Relaxed structures from a DFT study of interstitial N inside the layer in free-standing monolayer 2H-MoTe2

They can include metastable forms and reference structures, such as a clean host or a free molecule. Learned potentials proposed many of the starting structures, and made any amorphous part.

A slab (Mo36NTe72, net moment 1 μB), relaxed in r2SCAN+rVV10:
109
Lattice="21.2375 0 0 -10.6187 18.3922 0 0 0 20" pbc="T T F"
Te 8.843 17.375 7.471
Te -0.004 2.03 7.727
Te 3.546 2.042 7.736
Te -1.772 5.105 7.749
Te 8.854 11.236 7.735
Te 3.542 14.31 7.749
Te 7.09 14.317 7.727
Te 10.606 14.315 7.725
Te -8.863 17.378 7.725
Te 7.084 2.041 7.771
Te 10.624 2.041 7.779
Te 14.163 2.042 7.757
Te 17.706 2.01 7.765
Te 1.767 5.108 7.755
Te 5.312 5.108 7.767
Te 8.854 5.106 7.772
Te 12.394 5.107 7.778
Te 15.933 5.1 7.773
Te -3.541 8.171 7.779
Te -0.002 8.175 7.771
Te 3.54 8.175 7.763
Te 7.082 8.174 7.767
Te 10.625 8.172 7.771
Te 14.159 8.172 7.778
Te -5.313 11.241 7.779
Te -1.772 11.242 7.775
Te 1.769 11.243 7.77
Te 5.309 11.244 7.754
Te 12.385 11.246 7.769
Te -7.082 14.308 7.751
Te -3.542 14.308 7.779
Te 0.003 14.309 7.78
Te -5.316 17.372 7.77
Te -1.767 17.372 7.778
Te 1.781 17.372 7.773
Te 5.343 17.381 7.765
Mo 8.856 15.493 9.448
Mo 10.479 18.305 9.448
Mo 3.507 0.014 9.538
Mo 1.774 3.04 9.524
Mo -1.762 3.052 9.535
Mo 7.104 12.272 9.523
Mo 10.591 12.284 9.537
Mo 5.326 15.328 9.535
Mo 12.368 15.339 9.526
Mo 7.253 18.292 9.504
Mo 7.074 0.001 9.567
Mo 14.184 0.009 9.551
Mo 15.934 3.04 9.551
Mo 5.302 3.057 9.555
Mo 8.851 3.066 9.569
Mo 12.402 3.059 9.568
Mo -3.529 6.114 9.564
Mo -0.007 6.117 9.553
Mo 3.536 6.127 9.555
Mo 7.083 6.129 9.562
Mo 10.62 6.13 9.569
Mo 14.166 6.125 9.571
Mo -1.769 9.197 9.568
Mo 1.775 9.194 9.561
Mo 5.311 9.202 9.555
Mo 8.853 9.208 9.554
Mo 12.385 9.202 9.567
Mo 15.924 9.195 9.572
Mo -7.09 12.28 9.562
Mo -3.542 12.263 9.572
Mo 0 12.262 9.568
Mo 3.549 12.276 9.553
Mo -5.33 15.329 9.562
Mo -1.771 15.332 9.572
Mo 1.79 15.327 9.564
Mo 0.01 18.39 9.571
N 8.9 17.341 10.474
Te -0.02 1.946 11.289
Te 3.519 2.037 11.345
Te 17.744 1.974 11.322
Te 1.761 5.076 11.335
Te 5.304 5.104 11.349
Te 7.081 8.183 11.349
Te 5.335 11.266 11.335
Te 8.845 11.261 11.345
Te 12.361 11.27 11.344
Te -7.118 14.328 11.349
Te 7.155 14.373 11.288
Te 10.548 14.395 11.301
Te -8.962 17.388 11.301
Te -5.348 17.38 11.345
Te 5.394 17.366 11.322
Te 7.071 2.045 11.359
Te 10.626 2.042 11.363
Te 14.179 2.032 11.361
Te -1.76 5.078 11.353
Te 8.848 5.11 11.363
Te 12.394 5.105 11.363
Te 15.944 5.082 11.355
Te -3.538 8.163 11.358
Te 0.005 8.162 11.351
Te 3.545 8.172 11.352
Te 10.614 8.183 11.358
Te 14.154 8.174 11.364
Te -5.323 11.248 11.36
Te -1.769 11.24 11.365
Te 1.783 11.243 11.351
Te -3.553 14.313 11.36
Te 0.011 14.31 11.358
Te 3.572 14.313 11.353
Te -1.771 17.375 11.365
Te 1.802 17.372 11.355
Te 8.783 17.409 12.529

A slab (Mo36NTe72, net moment 1 μB), relaxed in HSE06:
109
Lattice="21.0747 0 0 -10.5374 18.2512 0 0 0 20" pbc="T T F"
Te 8.775 17.242 7.487
Te -0.005 2.013 7.736
Te 3.52 2.026 7.74
Te 8.787 11.149 7.739
Te 7.035 14.208 7.737
Te 10.526 14.206 7.732
Te -8.795 17.242 7.734
Te 7.031 2.024 7.777
Te 10.543 2.025 7.784
Te 14.054 2.026 7.761
Te 17.573 1.994 7.775
Te -1.758 5.068 7.753
Te 1.753 5.068 7.762
Te 5.271 5.068 7.772
Te 8.787 5.067 7.775
Te 12.3 5.067 7.784
Te 15.812 5.059 7.78
Te -3.514 8.108 7.785
Te -0.002 8.112 7.776
Te 3.514 8.111 7.767
Te 7.028 8.111 7.772
Te 10.544 8.109 7.776
Te 14.051 8.109 7.782
Te -5.271 11.154 7.784
Te -1.758 11.155 7.779
Te 1.755 11.156 7.776
Te 5.269 11.157 7.761
Te 12.289 11.16 7.776
Te -7.025 14.196 7.755
Te -3.514 14.198 7.785
Te 0.003 14.199 7.785
Te 3.514 14.199 7.753
Te -5.276 17.239 7.776
Te -1.753 17.239 7.782
Te 1.769 17.239 7.781
Te 5.304 17.246 7.775
Mo 3.479 0.016 9.536
Mo -1.747 3.035 9.536
Mo 1.763 3.015 9.523
Mo 7.052 12.175 9.522
Mo 10.506 12.19 9.535
Mo 5.28 15.206 9.537
Mo 12.278 15.218 9.525
Mo 8.79 15.374 9.451
Mo 7.199 18.151 9.509
Mo 10.399 18.163 9.452
Mo 7.021 0 9.565
Mo 14.077 0.013 9.551
Mo 5.261 3.033 9.552
Mo 8.783 3.043 9.567
Mo 12.308 3.034 9.566
Mo 15.808 3.014 9.55
Mo -3.5 6.067 9.562
Mo -0.008 6.071 9.551
Mo 3.51 6.081 9.553
Mo 7.03 6.081 9.559
Mo 10.538 6.082 9.566
Mo 14.057 6.079 9.569
Mo -1.755 9.128 9.566
Mo 1.763 9.122 9.558
Mo 5.27 9.13 9.552
Mo 8.786 9.137 9.551
Mo 12.292 9.129 9.564
Mo 15.801 9.124 9.57
Mo -7.034 12.186 9.559
Mo -3.513 12.168 9.569
Mo -0.001 12.167 9.566
Mo 3.521 12.182 9.551
Mo -5.289 15.21 9.56
Mo -1.756 15.216 9.57
Mo 1.778 15.207 9.563
Mo 0.008 18.248 9.57
N 8.834 17.206 10.474
Te -0.018 1.934 11.282
Te 3.494 2.022 11.338
Te 7.017 2.029 11.348
Te 17.608 1.964 11.315
Te -1.746 5.043 11.347
Te 1.748 5.037 11.325
Te 15.821 5.042 11.345
Te 5.264 5.065 11.339
Te -3.51 8.101 11.348
Te 0.005 8.1 11.342
Te 3.518 8.109 11.343
Te 7.028 8.119 11.338
Te 10.533 8.119 11.348
Te -5.281 11.161 11.35
Te 1.769 11.155 11.341
Te 5.294 11.178 11.325
Te 8.778 11.173 11.337
Te 12.266 11.183 11.333
Te -7.059 14.216 11.342
Te -3.524 14.203 11.35
Te 0.011 14.199 11.349
Te 3.541 14.2 11.347
Te 7.099 14.259 11.281
Te 10.47 14.282 11.294
Te -5.307 17.247 11.334
Te 1.789 17.239 11.345
Te 5.348 17.229 11.317
Te -8.89 17.252 11.293
Te 10.544 2.027 11.353
Te 14.069 2.018 11.355
Te 8.781 5.071 11.354
Te 12.299 5.066 11.352
Te 14.046 8.112 11.356
Te -1.755 11.154 11.356
Te -1.757 17.241 11.356
Te 8.706 17.28 12.513

A slab (Mo36NTe72, charge -1), relaxed in HSE06:
109
Lattice="21.0747 0 0 -10.5374 18.2512 0 0 0 20" pbc="T T F"
Te 0.193 2.139 7.925
Te 5.251 17.227 8.141
Te 3.555 2.027 8.232
Te 7.031 2.013 8.224
Te 10.519 2.02 8.195
Te 14.012 2.015 8.181
Te 1.777 5.107 8.232
Te 5.282 5.077 8.189
Te 8.773 5.065 8.216
Te 12.276 5.059 8.237
Te 15.753 5.123 8.169
Te -3.519 8.135 8.194
Te -0.008 8.124 8.179
Te 3.504 8.124 8.224
Te 7.017 8.107 8.216
Te 10.531 8.108 8.203
Te 14.047 8.133 8.222
Te -1.754 11.149 8.229
Te 5.253 11.141 8.195
Te 8.763 11.143 8.236
Te 12.311 11.14 8.222
Te -5.259 11.159 8.192
Te 1.749 11.156 8.211
Te 10.557 14.122 8.169
Te -7.008 14.177 8.194
Te -3.515 14.199 8.229
Te 0.001 14.195 8.198
Te 3.517 14.192 8.235
Te 6.995 14.169 8.182
Te -5.261 17.223 8.179
Te -1.757 17.228 8.211
Te 1.756 17.242 8.236
Te 17.506 2.144 8.338
Te -1.787 5.028 8.331
Te 8.854 17.131 8.337
Te -8.832 17.231 8.331
Mo 10.516 0.016 10
Mo 0.02 0.452 10.001
N 19.205 0.947 10.001
Mo -1.355 2.832 10
Mo 1.748 3.037 10
Mo 8.791 3.03 10
Mo 12.263 2.989 10
Mo 5.297 3.079 10
Mo 15.604 3.171 10
Mo 3.559 6.089 10
Mo 7.01 6.075 10
Mo 10.515 6.093 9.999
Mo 14.043 6.102 10
Mo 0.041 6.161 10
Mo 17.419 6.154 10
Mo -1.745 9.1 10
Mo 1.721 9.134 10
Mo 5.264 9.14 10
Mo 8.778 9.101 10
Mo 12.279 9.117 9.999
Mo -5.252 9.165 10
Mo 3.517 12.141 10
Mo -6.982 12.161 10
Mo -3.527 12.158 10
Mo 0.008 12.186 10
Mo 6.966 12.167 10
Mo 10.55 12.151 10
Mo 8.793 14.971 10
Mo 12.284 15.049 10
Mo -5.285 15.231 10
Mo -1.736 15.206 10
Mo 1.739 15.199 10
Mo 5.285 15.25 10
Mo -6.938 18.247 10
Mo -3.523 18.215 10
Mo 3.556 18.246 10
Mo 6.893 18.175 10
Te 17.505 2.145 11.662
Te -1.787 5.028 11.669
Te 8.854 17.13 11.663
Te -8.832 17.231 11.669
Te 3.555 2.027 11.768
Te 7.031 2.014 11.776
Te 10.519 2.02 11.805
Te 14.011 2.015 11.819
Te 1.778 5.107 11.768
Te 5.282 5.077 11.81
Te 8.773 5.065 11.783
Te 12.275 5.059 11.763
Te 15.752 5.124 11.831
Te -3.519 8.135 11.806
Te -0.008 8.124 11.82
Te 3.504 8.124 11.776
Te 7.017 8.107 11.783
Te 10.531 8.108 11.796
Te 14.047 8.133 11.777
Te -1.754 11.149 11.77
Te 5.253 11.141 11.805
Te 8.764 11.142 11.763
Te 12.311 11.14 11.777
Te -5.259 11.159 11.807
Te 1.748 11.156 11.789
Te 10.558 14.122 11.831
Te -7.008 14.177 11.806
Te -3.515 14.198 11.77
Te 0 14.195 11.802
Te 3.517 14.192 11.765
Te 6.996 14.169 11.818
Te -5.261 17.223 11.82
Te -1.758 17.228 11.789
Te 1.756 17.242 11.765
Te 5.251 17.227 11.86
Te 0.195 2.14 12.075

A slab (Mo36NTe72, charge -1, net moment 2 μB), relaxed in HSE06:
109
Lattice="21.0747 0 0 -10.5374 18.2512 0 0 0 20" pbc="T T F"
Te 8.848 17.123 8.13
Te 3.526 2.02 8.217
Te 7.027 2.027 8.208
Te 10.528 2.024 8.211
Te 14.025 2.019 8.238
Te 0.065 2.051 8.189
Te -1.772 5.066 8.179
Te 1.747 5.082 8.222
Te 5.266 5.069 8.219
Te 8.783 5.071 8.219
Te 12.3 5.085 8.225
Te 15.793 5.156 8.158
Te -3.51 8.121 8.227
Te -0.006 8.109 8.216
Te 3.512 8.115 8.211
Te 7.024 8.114 8.216
Te 10.536 8.12 8.214
Te 14.043 8.143 8.206
Te 1.751 11.149 8.215
Te -5.263 11.162 8.211
Te -1.757 11.156 8.207
Te 5.266 11.156 8.216
Te 8.786 11.156 8.215
Te 12.304 11.156 8.206
Te -7.008 14.192 8.212
Te -3.508 14.192 8.207
Te -0.008 14.187 8.213
Te 3.501 14.194 8.213
Te 7.022 14.195 8.221
Te 10.571 14.176 8.219
Te -8.748 17.221 8.172
Te -5.263 17.233 8.217
Te -1.762 17.234 8.216
Te 1.723 17.216 8.185
Te 5.26 17.231 8.212
Te 17.437 2.054 8.259
Mo 7.024 0.005 10
N 19.367 0.998 10
Mo 5.279 3.035 10.001
Mo 8.774 3.035 10
Mo 12.258 3.05 10
Mo -1.748 3.093 10.001
Mo 1.789 3.054 10.001
Mo 15.701 3.236 10
Mo -3.51 6.079 10.001
Mo -0.037 6.08 10.001
Mo 3.509 6.096 10.001
Mo 7.023 6.085 10.001
Mo 10.536 6.099 10.001
Mo 14.065 6.137 10
Mo -5.278 9.144 10
Mo -1.749 9.141 10.001
Mo 1.756 9.12 10.001
Mo 5.265 9.126 10.001
Mo 8.781 9.13 10.001
Mo 12.292 9.142 10.001
Mo -7.019 12.167 10
Mo -3.507 12.171 10
Mo -0.008 12.161 10
Mo 3.503 12.164 10
Mo 7.027 12.163 10
Mo 10.559 12.151 10
Mo -8.748 15.223 10
Mo -5.255 15.201 10
Mo -1.763 15.201 10
Mo 1.737 15.208 9.999
Mo 5.253 15.198 9.999
Mo 8.814 15.174 10
Mo 7.114 18.12 10
Mo -10.455 18.201 10
Mo -7.03 18.232 10.001
Mo -0.005 18.241 10
Mo 3.436 18.192 9.999
Te 17.437 2.053 11.742
Te 3.526 2.019 11.785
Te 7.028 2.026 11.793
Te 10.529 2.024 11.789
Te 14.025 2.018 11.762
Te 0.065 2.05 11.812
Te -1.772 5.066 11.822
Te 1.747 5.082 11.78
Te 5.266 5.069 11.783
Te 8.784 5.07 11.783
Te 12.3 5.084 11.775
Te 15.793 5.155 11.843
Te -3.51 8.121 11.775
Te -0.006 8.109 11.786
Te 3.512 8.116 11.791
Te 7.024 8.114 11.785
Te 10.537 8.12 11.787
Te 14.043 8.143 11.795
Te 1.751 11.15 11.785
Te -5.262 11.162 11.789
Te -1.757 11.157 11.793
Te 5.266 11.157 11.784
Te 8.785 11.156 11.786
Te 12.304 11.156 11.795
Te -7.008 14.192 11.788
Te -3.508 14.192 11.793
Te -0.007 14.188 11.786
Te 3.501 14.194 11.786
Te 7.022 14.196 11.778
Te 10.571 14.177 11.781
Te -8.749 17.221 11.828
Te -5.262 17.232 11.784
Te -1.761 17.234 11.783
Te 1.723 17.216 11.813
Te 5.26 17.231 11.787
Te 8.847 17.123 11.87

A slab (Mo36NTe72, net moment 1 μB), relaxed in HSE06:
109
Lattice="21.0747 0 0 -10.5374 18.2512 0 0 0 20" pbc="T T F"
Te 3.531 2.017 8.214
Te 7.034 2.024 8.21
Te 10.534 2.024 8.21
Te 14.036 2.017 8.216
Te 0.069 2.064 8.192
Te 17.496 2.064 8.193
Te -1.755 5.08 8.169
Te 1.759 5.085 8.214
Te 5.271 5.068 8.218
Te 8.784 5.068 8.215
Te 12.296 5.068 8.22
Te 15.807 5.085 8.216
Te -3.51 8.112 8.218
Te 0.001 8.112 8.217
Te 3.517 8.116 8.209
Te 7.028 8.11 8.216
Te 10.539 8.109 8.217
Te 14.05 8.115 8.211
Te 5.267 11.147 8.211
Te 12.299 11.146 8.212
Te -5.265 11.153 8.215
Te -1.754 11.155 8.21
Te 1.757 11.153 8.215
Te 8.783 11.151 8.22
Te -7.021 14.193 8.219
Te -3.508 14.191 8.211
Te -0.001 14.191 8.211
Te 3.512 14.193 8.22
Te 7.012 14.183 8.218
Te 10.554 14.183 8.217
Te -8.768 17.228 8.17
Te -5.265 17.232 8.218
Te -1.754 17.233 8.214
Te 1.757 17.233 8.22
Te 5.26 17.228 8.171
Te 8.783 17.156 8.194
Mo 7.031 0.001 10.001
Mo 10.536 0.002 10.002
N 19.321 1.011 9.999
Mo 5.283 3.032 10
Mo 8.783 3.039 10.002
Mo 12.283 3.032 10.002
Mo -1.754 3.107 9.999
Mo 1.798 3.062 9.999
Mo 15.768 3.063 10.001
Mo -3.486 6.075 10
Mo -0.023 6.075 9.999
Mo 3.515 6.096 10
Mo 7.029 6.082 10.002
Mo 10.538 6.082 10.003
Mo 14.052 6.096 10.002
Mo -1.754 9.133 10
Mo 1.763 9.123 10
Mo 5.269 9.124 10.002
Mo 8.783 9.122 10.004
Mo 12.297 9.124 10.003
Mo 15.803 9.124 10.001
Mo -3.507 12.167 10.001
Mo -0.002 12.167 10.001
Mo 3.517 12.16 10.002
Mo 7.015 12.157 10.003
Mo 10.552 12.158 10.003
Mo 14.05 12.161 10.002
Mo -8.772 15.231 10.001
Mo -5.259 15.202 10.001
Mo -1.754 15.203 10.001
Mo 1.75 15.202 10.002
Mo 5.264 15.232 10.002
Mo 8.783 15.161 10.002
Mo -10.477 18.216 9.999
Mo -7.041 18.231 10
Mo 3.533 18.23 10.001
Mo 6.969 18.215 10
Te 3.529 2.018 11.785
Te 7.032 2.024 11.792
Te 10.534 2.024 11.794
Te 14.037 2.017 11.786
Te 0.068 2.064 11.805
Te 17.499 2.064 11.806
Te -1.754 5.08 11.829
Te 1.758 5.084 11.784
Te 5.269 5.067 11.784
Te 8.783 5.067 11.79
Te 12.297 5.067 11.785
Te 15.809 5.085 11.786
Te -3.508 8.111 11.782
Te 0 8.111 11.782
Te 3.515 8.114 11.793
Te 7.026 8.109 11.79
Te 10.54 8.109 11.791
Te 14.051 8.115 11.794
Te 5.266 11.147 11.794
Te 12.3 11.147 11.795
Te -5.264 11.152 11.788
Te -1.754 11.154 11.791
Te 1.756 11.152 11.787
Te 8.783 11.152 11.787
Te -7.02 14.194 11.784
Te -3.508 14.191 11.791
Te -0.001 14.191 11.792
Te 3.512 14.194 11.784
Te 7.012 14.184 11.788
Te 10.555 14.185 11.788
Te -8.768 17.229 11.83
Te -5.266 17.233 11.783
Te -1.755 17.233 11.788
Te 1.757 17.233 11.784
Te 5.26 17.229 11.831
Te 8.783 17.159 11.807

A slab (Mo36NTe72, charge -2, net moment 1 μB), relaxed in HSE06:
109
Lattice="21.0747 0 0 -10.5374 18.2512 0 0 0 20" pbc="T T F"
Te 0.094 2.081 8.124
Te 17.47 2.079 8.122
Te 8.78 17.126 8.116
Te 3.519 2.022 8.23
Te 7.027 2.025 8.219
Te 10.534 2.024 8.218
Te 14.043 2.02 8.228
Te -1.755 5.056 8.204
Te 1.755 5.085 8.227
Te 5.267 5.073 8.227
Te 8.78 5.07 8.23
Te 12.294 5.072 8.221
Te 15.809 5.084 8.221
Te -3.507 8.113 8.221
Te -0.002 8.113 8.226
Te 3.511 8.119 8.232
Te 7.023 8.115 8.237
Te 10.536 8.115 8.231
Te 14.051 8.118 8.222
Te -5.267 11.156 8.225
Te -1.754 11.153 8.226
Te 1.757 11.155 8.234
Te 5.264 11.154 8.23
Te 8.779 11.153 8.226
Te 12.296 11.155 8.222
Te -7.022 14.198 8.217
Te -3.51 14.193 8.222
Te 0 14.192 8.226
Te 3.509 14.196 8.225
Te 7.011 14.191 8.237
Te 10.548 14.192 8.232
Te -8.794 17.244 8.197
Te -5.271 17.233 8.218
Te -1.756 17.235 8.224
Te 1.759 17.231 8.22
Te 5.281 17.242 8.198
Mo 7.022 -0.002 10.003
Mo 10.541 -0.001 10.004
Mo 17.59 0.007 9.998
Mo 21.044 0.008 9.997
N 19.317 1.006 9.995
Mo 5.282 3.043 10.006
Mo 8.781 3.035 10.007
Mo 12.28 3.044 10.003
Mo 19.318 3.007 9.998
Mo 1.766 3.057 10.002
Mo 15.797 3.057 9.998
Mo -3.497 6.086 10.002
Mo -0.016 6.085 10.007
Mo 3.515 6.093 10.013
Mo 7.024 6.082 10.014
Mo 10.539 6.083 10.01
Mo 14.047 6.093 10.004
Mo -5.265 9.127 10.006
Mo -1.757 9.128 10.009
Mo 1.752 9.127 10.016
Mo 5.265 9.132 10.019
Mo 8.782 9.131 10.016
Mo 12.297 9.131 10.009
Mo -7.026 12.17 10.006
Mo -3.511 12.167 10.007
Mo -0.003 12.166 10.013
Mo 3.514 12.171 10.016
Mo 7.022 12.152 10.015
Mo 10.541 12.155 10.009
Mo -8.763 15.231 10.002
Mo -5.266 15.207 10.003
Mo -1.757 15.208 10.007
Mo 1.754 15.207 10.009
Mo 5.25 15.233 10.008
Mo 8.782 15.201 10.004
Mo -7.035 18.228 10
Mo 3.524 18.228 10.001
Te 3.516 2.018 11.776
Te 7.027 2.022 11.792
Te 10.537 2.023 11.79
Te 14.047 2.021 11.773
Te -1.758 5.05 11.799
Te 1.75 5.078 11.787
Te 5.266 5.066 11.795
Te 8.783 5.065 11.791
Te 12.298 5.068 11.789
Te 15.81 5.08 11.781
Te -3.51 8.108 11.791
Te -0.008 8.108 11.795
Te 3.508 8.115 11.801
Te 7.025 8.112 11.796
Te 10.541 8.112 11.792
Te 14.054 8.115 11.791
Te -5.268 11.155 11.788
Te -1.759 11.153 11.794
Te 1.754 11.156 11.797
Te 5.265 11.157 11.804
Te 8.784 11.157 11.801
Te 12.299 11.156 11.795
Te -7.023 14.201 11.79
Te -3.513 14.196 11.79
Te -0.002 14.197 11.793
Te 3.51 14.203 11.797
Te 7.014 14.199 11.78
Te 10.55 14.198 11.778
Te -8.795 17.246 11.802
Te -5.273 17.234 11.787
Te -1.756 17.237 11.786
Te 1.761 17.236 11.789
Te 5.283 17.249 11.806
Te 0.09 2.078 11.874
Te 17.472 2.078 11.871
Te 8.781 17.131 11.884

A slab (Mo36NTe72, charge -2, net moment 1 μB), relaxed in HSE06:
109
Lattice="21.0747 0 0 -10.5374 18.2512 0 0 0 20" pbc="T T F"
Te 8.854 17.119 8.134
Te 3.524 2.042 8.212
Te 7.032 2.036 8.216
Te 10.527 2.02 8.209
Te 14.023 2.014 8.238
Te 0.067 2.053 8.189
Te -1.766 5.062 8.177
Te 1.757 5.084 8.219
Te 5.273 5.075 8.214
Te 8.787 5.072 8.214
Te 12.301 5.08 8.227
Te 15.796 5.158 8.161
Te -3.492 8.121 8.236
Te 0.018 8.091 8.212
Te 3.525 8.112 8.205
Te 7.028 8.111 8.215
Te 10.536 8.114 8.214
Te 14.044 8.143 8.207
Te -1.699 11.112 8.152
Te 1.765 11.142 8.224
Te 12.28 11.139 8.18
Te -5.261 11.16 8.232
Te 5.272 11.152 8.213
Te 8.783 11.152 8.215
Te -7.009 14.192 8.233
Te -0.02 14.172 8.213
Te 3.5 14.188 8.21
Te 7.021 14.193 8.224
Te 10.574 14.171 8.221
Te -8.74 17.232 8.177
Te -1.778 17.224 8.215
Te 1.71 17.205 8.197
Te 5.257 17.228 8.216
Te -5.27 17.299 8.165
Te 17.436 2.051 8.262
Te -3.553 14.16 8.275
Mo 3.521 0.017 10
Mo 7.009 0.009 10
N 19.369 0.997 10
Mo 8.784 3.045 10
Mo 12.257 3.042 10
Mo -1.747 3.092 10
Mo 1.79 3.064 10
Mo 5.277 3.052 10
Mo 15.697 3.235 10
Mo -3.498 6.072 10
Mo -0.025 6.069 10
Mo 3.521 6.099 10
Mo 7.028 6.084 10
Mo 10.534 6.093 10
Mo 14.062 6.135 10
Mo -1.703 9.135 10
Mo 1.775 9.102 10
Mo 5.27 9.123 10
Mo 8.779 9.125 10
Mo 12.283 9.143 10
Mo 15.799 9.123 10
Mo -3.388 12.037 10
Mo -0.01 12.14 10
Mo 10.557 12.136 10
Mo 13.985 12.127 10
Mo 3.52 12.163 10
Mo 7.026 12.158 10
Mo -8.765 15.236 10
Mo -1.748 15.206 10
Mo 1.733 15.183 10
Mo 5.247 15.194 10
Mo 8.815 15.166 10
Mo -5.306 15.36 10
Mo 7.117 18.116 10
Mo -10.449 18.208 10
Mo -0.025 18.242 10
Mo 3.432 18.189 10
Te 17.436 2.051 11.738
Te -3.553 14.16 11.725
Te 3.525 2.042 11.788
Te 7.032 2.036 11.784
Te 10.527 2.02 11.79
Te 14.023 2.014 11.762
Te 0.067 2.053 11.811
Te -1.766 5.062 11.823
Te 1.757 5.084 11.78
Te 5.273 5.075 11.785
Te 8.787 5.072 11.785
Te 12.301 5.08 11.773
Te 15.796 5.158 11.839
Te -3.492 8.121 11.764
Te 0.018 8.091 11.788
Te 3.525 8.112 11.794
Te 7.028 8.111 11.784
Te 10.536 8.114 11.785
Te 14.044 8.143 11.793
Te -1.699 11.112 11.847
Te 1.765 11.142 11.776
Te 12.28 11.139 11.819
Te -5.261 11.16 11.767
Te 5.272 11.152 11.787
Te 8.783 11.152 11.784
Te -7.009 14.192 11.766
Te -0.02 14.172 11.787
Te 3.5 14.188 11.789
Te 7.021 14.193 11.776
Te 10.574 14.171 11.779
Te -8.74 17.232 11.823
Te -1.778 17.224 11.784
Te 1.71 17.205 11.803
Te 5.257 17.228 11.784
Te -5.27 17.299 11.835
Te 8.854 17.119 11.866

A slab (Mo36NTe72, charge +1), relaxed in rev-vdW-DF2:
109
Lattice="21.2289 0 0 -10.6145 18.3848 0 0 0 20" pbc="T T F"
Te -1.77 5.128 8.143
Te -8.828 17.354 8.142
Te 5.289 17.354 8.142
Te 3.56 2.034 8.184
Te 7.083 2.045 8.185
Te 10.607 2.045 8.186
Te 14.129 2.034 8.185
Te 0.069 2.083 8.202
Te 17.621 2.083 8.202
Te 1.772 5.131 8.185
Te 5.31 5.109 8.195
Te 8.845 5.109 8.188
Te 12.38 5.108 8.196
Te 15.917 5.131 8.186
Te -3.54 8.174 8.197
Te 0.001 8.174 8.197
Te 3.543 8.176 8.185
Te 7.077 8.17 8.187
Te 10.612 8.17 8.188
Te 14.146 8.176 8.186
Te -5.307 11.235 8.19
Te -1.77 11.238 8.188
Te 1.768 11.235 8.189
Te 5.305 11.228 8.184
Te 8.845 11.232 8.194
Te 12.385 11.227 8.184
Te -7.075 14.296 8.195
Te -3.536 14.298 8.187
Te -0.003 14.298 8.187
Te 3.536 14.297 8.196
Te 7.057 14.284 8.183
Te 10.633 14.284 8.183
Te 8.845 17.284 8.201
Te -5.304 17.364 8.196
Te -1.769 17.363 8.19
Te 1.765 17.364 8.197
Mo 7.081 0.009 10.001
Mo 10.609 0.009 10.001
N 19.459 1.022 9.999
Mo -1.77 3.144 10
Mo 1.831 3.1 10
Mo 5.317 3.057 10.001
Mo 8.845 3.067 10.002
Mo 12.373 3.057 10.002
Mo 15.859 3.1 10.001
Mo -3.517 6.114 10.001
Mo -0.022 6.114 10.001
Mo 3.537 6.141 10.001
Mo 7.08 6.131 10.001
Mo 10.61 6.131 10.002
Mo 14.153 6.141 10.002
Mo -1.77 9.198 10.001
Mo 1.778 9.193 10.001
Mo 5.309 9.191 10
Mo 8.845 9.188 10
Mo 12.38 9.191 10.001
Mo 15.911 9.192 10.001
Mo 3.543 12.248 10
Mo 14.147 12.248 10
Mo -3.538 12.257 10.001
Mo -0.001 12.257 10.001
Mo 7.064 12.251 9.999
Mo 10.625 12.251 9.999
Mo 8.845 15.249 9.999
Mo -8.847 15.347 9.999
Mo -5.303 15.318 10
Mo -1.77 15.32 10.001
Mo 1.763 15.318 10.001
Mo 5.308 15.347 9.999
Mo -10.546 18.345 9.999
Mo 7.006 18.345 10
Mo -7.1 18.373 10
Mo 3.561 18.373 10.001
Te 3.56 2.034 11.816
Te 7.083 2.045 11.817
Te 10.607 2.045 11.817
Te 14.13 2.034 11.817
Te 0.068 2.082 11.798
Te 17.622 2.082 11.798
Te 1.772 5.13 11.817
Te 5.309 5.109 11.806
Te 8.844 5.109 11.815
Te 12.38 5.109 11.807
Te 15.918 5.131 11.818
Te -3.54 8.174 11.806
Te 0.001 8.174 11.805
Te 3.543 8.176 11.816
Te 7.077 8.171 11.814
Te 10.612 8.171 11.814
Te 14.146 8.177 11.817
Te -5.308 11.236 11.812
Te -1.77 11.238 11.814
Te 1.769 11.235 11.812
Te 5.305 11.228 11.816
Te 8.845 11.233 11.805
Te 12.384 11.228 11.816
Te -7.076 14.297 11.804
Te -3.537 14.298 11.814
Te -0.003 14.298 11.814
Te 3.537 14.297 11.804
Te 7.057 14.285 11.815
Te 10.632 14.285 11.815
Te 8.845 17.284 11.797
Te -5.305 17.363 11.804
Te -1.77 17.363 11.812
Te 1.766 17.363 11.805
Te -1.769 5.127 11.858
Te -8.829 17.353 11.857
Te 5.29 17.353 11.857
